Relaxed structures: Na2CdGeSe4

In Na2CdGeSe4, a fraction x of the Na atoms was replaced by Ag. Every composition used one cell of 8 atoms with 2 of these sites, and the atoms and the lattice relaxed.

Na2CdGeSe4 (I-4), relaxed in vdW-DF3-opt1 (Quantum ESPRESSO):
{"group": "I-4", "cell": {"a": 6.767, "c": 9.662}, "sites": [["Cd", "2b", 0, 0, 0.5], ["Ge", "2c", 0, 0.5, 0.25], ["Na", "2a", 0, 0, 0], ["Na", "2d", 0, 0.5, 0.75], ["Se", "8g", 0.2025, 0.2777, 0.3746]]}

NaAgCdGeSe4 (I-4), relaxed in PBEsol (our DFT code):
{"group": "I-4", "cell": {"a": 6.391, "c": 10.509}, "sites": [["Ag", "2a", 0, 0, 0], ["Cd", "2b", 0, 0, 0.5], ["Ge", "2c", 0, 0.5, 0.25], ["Na", "2d", 0, 0.5, 0.75], ["Se", "8g", 0.2159, 0.7197, 0.1245]]}

NaAgCdGeSe4 (I-4), relaxed in vdW-DF3-opt1 (Quantum ESPRESSO):
{"group": "I-4", "cell": {"a": 6.404, "c": 10.452}, "sites": [["Ag", "2b", 0, 0, 0.5], ["Cd", "2a", 0, 0, 0], ["Ge", "2d", 0, 0.5, 0.75], ["Na", "2c", 0, 0.5, 0.25], ["Se", "8g", 0.2173, 0.28, 0.6257]]}

NaAgCdGeSe4 (I-4), relaxed in WC (SIESTA):
{"group": "I-4", "cell": {"a": 6.454, "c": 10.347}, "sites": [["Ag", "2a", 0, 0, 0], ["Cd", "2b", 0, 0, 0.5], ["Ge", "2c", 0, 0.5, 0.25], ["Na", "2d", 0, 0.5, 0.75], ["Se", "8g", 0.2184, 0.721, 0.1235]]}

Ag2CdGeSe4 (I-4), relaxed in vdW-DF3-opt1 (Quantum ESPRESSO):
{"group": "I-4", "cell": {"a": 5.989, "c": 11.541}, "sites": [["Ag", "2a", 0, 0, 0], ["Ag", "2d", 0, 0.5, 0.75], ["Cd", "2b", 0, 0, 0.5], ["Ge", "2c", 0, 0.5, 0.25], ["Se", "8g", 0.2298, 0.7357, 0.1323]]}
